Relaxed structures from a DFT study of Pt(CH3)2 adsorbed on Pt(111)

They can include metastable forms and reference structures, such as a clean host or a free molecule. Learned potentials proposed many of the starting structures, and made any amorphous part.

A slab (C2H6Pt77), relaxed in rev-vdW-DF2 with the first 38 atoms held:
85
Lattice="12.1874 0 0 -6.0937 10.5546 0 0 0 25" pbc="T T F"
Pt 0 0 6
Pt 4.811 0.555 6
Pt 9.622 1.111 6
Pt 2.245 1.667 6
Pt 7.056 2.222 6
Pt -0.321 2.777 6
Pt 4.49 3.333 6
Pt 9.301 3.889 6
Pt 1.924 4.444 6
Pt 6.735 5 6
Pt -0.641 5.555 6
Pt 4.169 6.111 6
Pt -3.207 6.666 6
Pt 1.604 7.222 6
Pt 6.414 7.777 6
Pt -0.962 8.333 6
Pt 3.849 8.888 6
Pt -3.528 9.444 6
Pt 1.283 9.999 6
Pt 3.207 0.37 8.283
Pt 8.018 0.926 8.283
Pt 0.641 1.481 8.283
Pt 5.452 2.037 8.283
Pt 10.263 2.592 8.283
Pt 2.886 3.148 8.283
Pt 7.697 3.703 8.283
Pt 0.321 4.259 8.283
Pt 5.132 4.814 8.283
Pt -2.245 5.37 8.283
Pt 2.566 5.925 8.283
Pt 7.377 6.481 8.283
Pt 0 7.036 8.283
Pt 4.811 7.592 8.283
Pt -2.566 8.147 8.283
Pt 2.245 8.703 8.283
Pt -5.132 9.258 8.283
Pt -0.321 9.814 8.283
Pt 4.49 10.369 8.283
Pt 1.616 0.19 10.537
Pt 3.854 1.859 10.544
Pt 1.288 2.967 10.537
Pt -1.283 4.073 10.546
Pt 3.53 4.639 10.537
Pt 8.342 5.18 10.547
Pt 0.961 5.749 10.541
Pt 5.776 6.299 10.537
Pt -1.599 6.853 10.543
Pt 3.209 7.412 10.541
Pt -4.162 7.961 10.542
Pt 5.462 9.076 10.543
Pt -1.915 9.629 10.54
Pt 6.422 0.738 10.55
Pt 11.229 1.293 10.553
Pt 8.662 2.401 10.559
Pt 6.096 3.514 10.553
Pt 0.649 8.528 10.55
Pt 2.889 10.184 10.551
Pt 4.801 0.569 12.834
Pt 9.755 1.093 12.837
Pt 2.258 1.689 12.843
Pt 6.96 2.308 12.835
Pt -0.284 2.81 12.839
Pt 4.446 3.382 12.848
Pt 9.309 3.899 12.848
Pt 1.927 4.476 12.834
Pt 6.737 5.048 12.841
Pt -0.63 5.576 12.839
Pt 4.176 6.138 12.84
Pt -3.187 6.681 12.84
Pt 1.615 7.251 12.841
Pt 6.437 7.789 12.839
Pt -0.945 8.355 12.84
Pt 3.879 8.885 12.836
Pt -3.504 9.456 12.835
Pt -6.022 10.549 12.846
Pt 1.304 10.03 12.871
Pt 8.215 1.387 14.878
H 1.313 9.635 15.794
H 9.056 3.593 15.942
C 7.562 0.054 16.277
C 8.775 2.631 16.395
H 6.61 0.454 16.659
H 9.641 2.181 16.904
H 7.939 2.762 17.096
H 2.213 10.539 17.082

A slab (C2H6Pt77), relaxed in rev-vdW-DF2 with the first 38 atoms held:
85
Lattice="12.1874 0 0 -6.0937 10.5546 0 0 0 25" pbc="T T F"
Pt 0 0 6
Pt 4.811 0.555 6
Pt 9.622 1.111 6
Pt 2.245 1.667 6
Pt 7.056 2.222 6
Pt -0.321 2.777 6
Pt 4.49 3.333 6
Pt 9.301 3.889 6
Pt 1.924 4.444 6
Pt 6.735 5 6
Pt -0.641 5.555 6
Pt 4.169 6.111 6
Pt -3.207 6.666 6
Pt 1.604 7.222 6
Pt 6.414 7.777 6
Pt -0.962 8.333 6
Pt 3.849 8.888 6
Pt -3.528 9.444 6
Pt 1.283 9.999 6
Pt 3.207 0.37 8.283
Pt 8.018 0.926 8.283
Pt 0.641 1.481 8.283
Pt 5.452 2.037 8.283
Pt 10.263 2.592 8.283
Pt 2.886 3.148 8.283
Pt 7.697 3.703 8.283
Pt 0.321 4.259 8.283
Pt 5.132 4.814 8.283
Pt -2.245 5.37 8.283
Pt 2.566 5.925 8.283
Pt 7.377 6.481 8.283
Pt 0 7.036 8.283
Pt 4.811 7.592 8.283
Pt -2.566 8.147 8.283
Pt 2.245 8.703 8.283
Pt -5.132 9.258 8.283
Pt -0.321 9.814 8.283
Pt 4.49 10.369 8.283
Pt 1.607 0.174 10.54
Pt 6.424 0.73 10.538
Pt 11.23 1.286 10.543
Pt 3.853 1.836 10.537
Pt 8.665 2.405 10.546
Pt 1.282 2.954 10.541
Pt -1.284 4.07 10.547
Pt 3.532 4.616 10.544
Pt 0.971 5.732 10.537
Pt 3.219 7.399 10.54
Pt -4.167 7.955 10.55
Pt 0.658 8.508 10.536
Pt -1.914 9.618 10.545
Pt 2.903 10.177 10.541
Pt 6.095 3.514 10.553
Pt 8.338 5.185 10.558
Pt 5.779 6.291 10.551
Pt -1.6 6.849 10.553
Pt 5.465 9.058 10.55
Pt 4.83 0.545 12.841
Pt 9.644 1.102 12.839
Pt 2.248 1.654 12.836
Pt 7.074 2.182 12.838
Pt -0.313 2.766 12.839
Pt 4.456 3.288 12.844
Pt 9.31 3.889 12.85
Pt 1.926 4.43 12.838
Pt 6.661 4.9 12.834
Pt -0.594 5.543 12.839
Pt 4.16 6.098 12.836
Pt -3.08 6.72 12.834
Pt 1.636 7.215 12.84
Pt -0.89 8.355 12.846
Pt 3.877 8.875 12.843
Pt -3.506 9.459 12.835
Pt 1.319 9.991 12.834
Pt -6.078 10.541 12.841
Pt 6.441 7.754 12.872
Pt 7.695 6.068 14.878
H 6.246 8.042 15.786
H 9.135 4.179 15.912
C 6.818 7.252 16.288
C 8.539 4.975 16.381
H 6.157 6.61 16.889
H 7.618 7.68 16.91
H 7.738 4.543 16.998
H -3.006 5.633 16.982

A slab (C2H6Pt77), relaxed in rev-vdW-DF2 with the first 38 atoms held:
85
Lattice="12.1874 0 0 -6.0937 10.5546 0 0 0 25" pbc="T T F"
Pt 0 0 6
Pt 4.811 0.555 6
Pt 9.622 1.111 6
Pt 2.245 1.667 6
Pt 7.056 2.222 6
Pt -0.321 2.777 6
Pt 4.49 3.333 6
Pt 9.301 3.889 6
Pt 1.924 4.444 6
Pt 6.735 5 6
Pt -0.641 5.555 6
Pt 4.169 6.111 6
Pt -3.207 6.666 6
Pt 1.604 7.222 6
Pt 6.414 7.777 6
Pt -0.962 8.333 6
Pt 3.849 8.888 6
Pt -3.528 9.444 6
Pt 1.283 9.999 6
Pt 3.207 0.37 8.283
Pt 8.018 0.926 8.283
Pt 0.641 1.481 8.283
Pt 5.452 2.037 8.283
Pt 10.263 2.592 8.283
Pt 2.886 3.148 8.283
Pt 7.697 3.703 8.283
Pt 0.321 4.259 8.283
Pt 5.132 4.814 8.283
Pt -2.245 5.37 8.283
Pt 2.566 5.925 8.283
Pt 7.377 6.481 8.283
Pt 0 7.036 8.283
Pt 4.811 7.592 8.283
Pt -2.566 8.147 8.283
Pt 2.245 8.703 8.283
Pt -5.132 9.258 8.283
Pt -0.321 9.814 8.283
Pt 4.49 10.369 8.283
Pt 1.596 0.18 10.545
Pt 6.412 0.743 10.542
Pt 3.846 1.852 10.54
Pt 8.663 2.406 10.547
Pt 1.284 2.963 10.55
Pt 6.091 3.517 10.542
Pt 8.342 5.179 10.546
Pt 0.963 5.736 10.549
Pt 5.769 6.284 10.541
Pt 3.203 7.399 10.541
Pt -4.173 7.957 10.538
Pt 0.636 8.519 10.544
Pt 5.444 9.062 10.536
Pt -1.934 9.631 10.537
Pt 2.883 10.179 10.539
Pt 11.23 1.293 10.553
Pt -1.276 4.071 10.558
Pt 3.518 4.623 10.55
Pt -1.6 6.85 10.552
Pt 4.804 0.575 12.838
Pt 9.597 1.091 12.839
Pt 2.255 1.653 12.834
Pt 7.051 2.235 12.839
Pt -0.328 2.653 12.835
Pt 4.482 3.338 12.842
Pt 9.306 3.892 12.849
Pt 6.726 5.001 12.84
Pt -0.68 5.685 12.832
Pt 4.154 6.106 12.842
Pt -3.239 6.684 12.84
Pt 1.606 7.251 12.834
Pt 6.401 7.763 12.834
Pt -0.978 8.401 12.846
Pt 3.839 8.878 12.839
Pt -3.536 9.445 12.843
Pt 1.276 10.018 12.838
Pt 6.089 10.493 12.846
Pt 1.902 4.446 12.869
Pt -0.176 4.215 14.876
H 2.265 4.279 15.793
H 9.657 4.141 15.95
C 1.291 4.444 16.274
C -1.529 4.076 16.398
H 1.209 5.48 16.638
H -1.39 3.1 16.886
H 1.124 3.728 17.091
H -1.37 4.894 17.114

A slab (C2H6Pt77), relaxed in rev-vdW-DF2 with the first 38 atoms held:
85
Lattice="12.1874 0 0 -6.0937 10.5546 0 0 0 25" pbc="T T F"
Pt 0 0 6
Pt 4.811 0.555 6
Pt 9.622 1.111 6
Pt 2.245 1.667 6
Pt 7.056 2.222 6
Pt -0.321 2.777 6
Pt 4.49 3.333 6
Pt 9.301 3.889 6
Pt 1.924 4.444 6
Pt 6.735 5 6
Pt -0.641 5.555 6
Pt 4.169 6.111 6
Pt -3.207 6.666 6
Pt 1.604 7.222 6
Pt 6.414 7.777 6
Pt -0.962 8.333 6
Pt 3.849 8.888 6
Pt -3.528 9.444 6
Pt 1.283 9.999 6
Pt 3.207 0.37 8.283
Pt 8.018 0.926 8.283
Pt 0.641 1.481 8.283
Pt 5.452 2.037 8.283
Pt 10.263 2.592 8.283
Pt 2.886 3.148 8.283
Pt 7.697 3.703 8.283
Pt 0.321 4.259 8.283
Pt 5.132 4.814 8.283
Pt -2.245 5.37 8.283
Pt 2.566 5.925 8.283
Pt 7.377 6.481 8.283
Pt 0 7.036 8.283
Pt 4.811 7.592 8.283
Pt -2.566 8.147 8.283
Pt 2.245 8.703 8.283
Pt -5.132 9.258 8.283
Pt -0.321 9.814 8.283
Pt 4.49 10.369 8.283
Pt 6.418 0.735 10.546
Pt 11.226 1.292 10.55
Pt 3.844 1.84 10.54
Pt 1.279 2.955 10.541
Pt 6.09 3.513 10.538
Pt -1.289 4.075 10.544
Pt 3.52 4.619 10.536
Pt 8.329 5.187 10.537
Pt 0.958 5.735 10.539
Pt 5.766 6.29 10.545
Pt -1.606 6.854 10.542
Pt -4.172 7.963 10.54
Pt 0.645 8.517 10.547
Pt 5.454 9.073 10.55
Pt -1.927 9.627 10.542
Pt 1.593 0.179 10.55
Pt 8.663 2.406 10.553
Pt 3.212 7.404 10.553
Pt 2.894 10.182 10.558
Pt 4.802 0.557 12.84
Pt 9.582 1.239 12.833
Pt 2.229 1.662 12.842
Pt 7.024 2.24 12.84
Pt -0.318 2.807 12.834
Pt 4.477 3.319 12.834
Pt 9.286 3.956 12.846
Pt 1.915 4.434 12.839
Pt 6.727 5.002 12.843
Pt -0.648 5.574 12.838
Pt 4.165 6.05 12.846
Pt -3.213 6.686 12.838
Pt 1.58 7.202 12.839
Pt 6.425 7.764 12.834
Pt -0.967 8.346 12.839
Pt 3.843 8.764 12.836
Pt -3.536 9.449 12.842
Pt 1.288 10.003 12.849
Pt 12.166 0.003 12.869
Pt 3.996 10.327 14.877
H -5.75 10.491 15.784
H 1.644 10.163 15.947
C 11.554 0.022 16.276
C 2.646 10.163 16.399
H 11.415 1.031 16.692
H 2.832 9.211 16.919
H 8.854 0.456 17.09
H 5.34 9.811 17.056
